Relaxed structures: Fm-3m Cu(111) on P213 RuSi(110)

11 cells of Cu(111) on 2 of RuSi(110), with [2-31] along [1-10]; the film is strained by +4.8% and −1.7% in the plane and −0.8% along its normal. The learned potential PET-MAD placed the film on the substrate, for up to three pairs of terminations. DFT then relaxed up to 6 Å on each side of the interface, with the rest of the substrate held and the rest of the film rigid, and the same atoms of each slab alone.

The interface (Cu66Ru56Si56), relaxed in r2SCAN+rVV10:
178
Lattice="0 6.6485 0 -9.4023 0 0 0 0 48" pbc="T T F"
Si -6.559 3.233 6.953
Si -1.858 3.233 6.953
Ru -8.878 2.634 7.475
Ru -4.176 2.634 7.475
Si -7.508 0.644 7.624
Si -2.806 0.644 7.624
Ru -5.184 0.105 8.222
Ru -0.482 0.105 8.222
Ru -7.497 4.997 8.347
Ru -2.796 4.997 8.347
Si -5.087 4.452 8.889
Si -0.386 4.452 8.889
Ru -6.482 2.418 9.163
Ru -1.78 2.418 9.163
Si -8.963 1.733 9.69
Si -4.262 1.733 9.69
Si -6.613 6.608 10.139
Si -1.912 6.608 10.139
Si -7.447 3.952 10.731
Si -2.746 3.952 10.731
Ru -8.857 5.855 10.734
Ru -4.156 5.855 10.734
Ru -5.256 3.335 11.546
Ru -0.555 3.335 11.546
Ru -7.604 1.663 11.621
Ru -2.903 1.663 11.621
Si -5.114 1.078 12.393
Si -0.413 1.078 12.393
Ru -6.487 5.785 12.393
Ru -1.786 5.785 12.393
Si -8.99 4.986 12.977
Si -4.288 4.986 12.977
Si -6.639 3.324 13.472
Si -1.938 3.324 13.472
Si -7.465 0.584 14.055
Si -2.763 0.584 14.055
Ru -8.838 2.525 14.055
Ru -4.136 2.525 14.055
Ru -5.266 0 14.854
Ru -0.565 0 14.854
Ru -7.616 4.986 14.919
Ru -2.915 4.986 14.919
Ru -6.487 2.461 15.718
Ru -1.786 2.461 15.718
Si -5.114 4.403 15.718
Si -0.413 4.403 15.718
Si -8.99 1.662 16.301
Si -4.288 1.662 16.301
Si -6.639 0 16.796
Si -1.938 0 16.796
Si -7.465 3.908 17.38
Si -2.763 3.908 17.38
Ru -8.838 5.85 17.38
Ru -4.136 5.85 17.38
Ru -7.616 1.662 18.243
Ru -2.915 1.662 18.243
Ru -5.266 3.324 18.178
Ru -0.565 3.324 18.178
Si -5.114 1.078 19.042
Si -0.413 1.078 19.042
Ru -6.487 5.785 19.042
Ru -1.786 5.785 19.042
Si -8.99 4.986 19.626
Si -4.288 4.986 19.626
Si -6.639 3.324 20.12
Si -1.938 3.324 20.12
Si -7.465 0.584 20.704
Si -2.763 0.584 20.704
Ru -8.838 2.525 20.704
Ru -4.136 2.525 20.704
Ru -5.266 0 21.503
Ru -0.565 0 21.503
Ru -7.616 4.986 21.567
Ru -2.915 4.986 21.567
Ru -6.487 2.461 22.366
Ru -1.786 2.461 22.366
Si -5.114 4.403 22.366
Si -0.413 4.403 22.366
Si -8.99 1.662 22.95
Si -4.288 1.662 22.95
Si -6.639 0 23.445
Si -1.938 0 23.445
Si -7.465 3.908 24.028
Si -2.763 3.908 24.028
Ru -8.838 5.85 24.028
Ru -4.136 5.85 24.028
Ru -5.261 3.326 24.796
Ru -0.557 3.334 24.8
Ru -7.611 1.655 24.866
Ru -2.905 1.656 24.868
Si -5.115 1.045 25.669
Si -0.403 1.05 25.685
Ru -6.519 5.768 25.678
Ru -1.794 5.775 25.691
Si -8.972 5.03 26.325
Si -4.283 5.019 26.293
Si -6.613 3.343 26.744
Si -1.941 3.34 26.716
Ru -8.819 2.562 27.25
Ru -4.139 2.537 27.252
Si -2.748 0.532 27.429
Si -7.485 0.53 27.462
Ru -5.24 6.63 28.08
Ru -0.512 0.004 28.168
Ru -2.892 4.917 28.24
Ru -7.581 4.926 28.279
Ru -1.832 2.393 28.913
Si -5.132 4.386 28.867
Si -0.467 4.387 28.939
Ru -6.476 2.393 28.971
Si -4.149 1.59 29.386
Si -8.877 1.796 29.391
Cu -6.976 0.05 30.318
Cu -4.36 6.038 30.609
Cu -1.832 5.403 30.726
Cu -3.554 3.617 30.751
Cu -6.183 4.268 30.943
Cu -8.58 4.902 30.895
Cu -0.24 0.513 31.041
Cu -2.678 1.202 31.134
Cu -0.858 3.055 31.122
Cu -5.351 1.733 31.271
Cu -7.765 2.384 31.256
Cu -3.288 5.259 32.798
Cu -5.847 5.914 32.792
Cu -2.447 2.853 33.005
Cu -4.978 3.461 32.988
Cu -7.542 4.056 33.048
Cu -0.675 4.671 32.962
Cu -8.335 6.462 32.957
Cu -1.557 0.352 33.08
Cu -4.088 0.963 33.129
Cu -9.272 2.183 33.137
Cu -6.683 1.601 33.218
Cu -2.143 4.355 34.986
Cu -4.688 4.959 34.964
Cu -7.232 5.556 35.01
Cu -0.39 6.133 35.047
Cu -2.967 0.07 35.078
Cu -5.525 0.676 35.093
Cu -8.131 1.298 35.109
Cu -1.321 1.919 35.066
Cu -3.851 2.536 35.053
Cu -6.395 3.147 35.078
Cu -8.981 3.74 35.06
Cu -6.98 0.383 37.077
Cu -0.142 0.988 37.077
Cu -2.706 1.592 37.077
Cu -5.271 2.197 37.077
Cu -7.835 2.801 37.077
Cu -0.997 3.405 37.077
Cu -3.561 4.01 37.077
Cu -6.125 4.614 37.077
Cu -8.69 5.219 37.077
Cu -1.851 5.823 37.077
Cu -4.416 6.427 37.077
Cu -8.423 0.051 39.092
Cu -1.585 0.655 39.092
Cu -4.15 1.26 39.092
Cu -6.714 1.864 39.092
Cu -9.278 2.469 39.092
Cu -2.44 3.073 39.092
Cu -5.004 3.677 39.092
Cu -7.569 4.282 39.092
Cu -0.731 4.886 39.092
Cu -3.295 5.491 39.092
Cu -5.859 6.095 39.092
Cu -3.027 0.322 41.096
Cu -5.591 0.926 41.096
Cu -8.156 1.531 41.096
Cu -1.318 2.135 41.096
Cu -3.882 2.739 41.096
Cu -6.446 3.344 41.096
Cu -9.011 3.948 41.096
Cu -2.172 4.553 41.096
Cu -4.737 5.157 41.096
Cu -7.301 5.761 41.096
Cu -0.463 6.366 41.096

The strained slab of Fm-3m Cu(111) alone (Cu66), relaxed in r2SCAN+rVV10:
66
Lattice="0 6.6485 0 -9.4023 0 0 0 0 24" pbc="T T F"
Cu -6.971 0.141 6.981
Cu -0.136 0.747 6.979
Cu -2.7 1.35 6.978
Cu -5.261 1.955 6.98
Cu -7.828 2.56 6.981
Cu -0.988 3.163 6.979
Cu -3.553 3.768 6.978
Cu -6.117 4.372 6.976
Cu -8.685 4.98 6.976
Cu -1.843 5.58 6.979
Cu -4.408 6.184 6.979
Cu -1.575 0.414 8.981
Cu -4.14 1.019 8.982
Cu -6.703 1.624 8.981
Cu -9.268 2.225 8.983
Cu -2.43 2.832 8.98
Cu -4.993 3.437 8.98
Cu -7.557 4.041 8.977
Cu -0.718 4.643 8.982
Cu -3.284 5.249 8.981
Cu -5.848 5.854 8.981
Cu -8.413 6.459 8.981
Cu -3.011 0.089 10.991
Cu -5.577 0.693 10.993
Cu -8.14 1.296 10.994
Cu -1.303 1.901 10.992
Cu -3.866 2.507 10.992
Cu -6.431 3.11 10.991
Cu -8.993 3.713 10.993
Cu -2.156 4.318 10.992
Cu -4.722 4.924 10.993
Cu -7.287 5.527 10.993
Cu -0.448 6.133 10.992
Cu -7.013 0.363 13.005
Cu -0.175 0.968 13.005
Cu -2.74 1.572 13.005
Cu -5.304 2.176 13.005
Cu -7.868 2.781 13.005
Cu -1.03 3.385 13.005
Cu -3.594 3.99 13.005
Cu -6.159 4.594 13.005
Cu -8.723 5.198 13.005
Cu -1.885 5.803 13.005
Cu -4.449 6.407 13.005
Cu -8.457 0.031 15.02
Cu -1.619 0.635 15.02
Cu -4.183 1.24 15.02
Cu -6.747 1.844 15.02
Cu -9.312 2.448 15.02
Cu -2.473 3.053 15.02
Cu -5.038 3.657 15.02
Cu -7.602 4.262 15.02
Cu -0.764 4.866 15.02
Cu -3.328 5.47 15.02
Cu -5.893 6.075 15.02
Cu -3.061 0.302 17.024
Cu -5.625 0.906 17.024
Cu -8.189 1.51 17.024
Cu -1.351 2.115 17.024
Cu -3.915 2.719 17.024
Cu -6.48 3.324 17.024
Cu -9.044 3.928 17.024
Cu -2.206 4.532 17.024
Cu -4.77 5.137 17.024
Cu -7.334 5.741 17.024
Cu -0.496 6.346 17.024
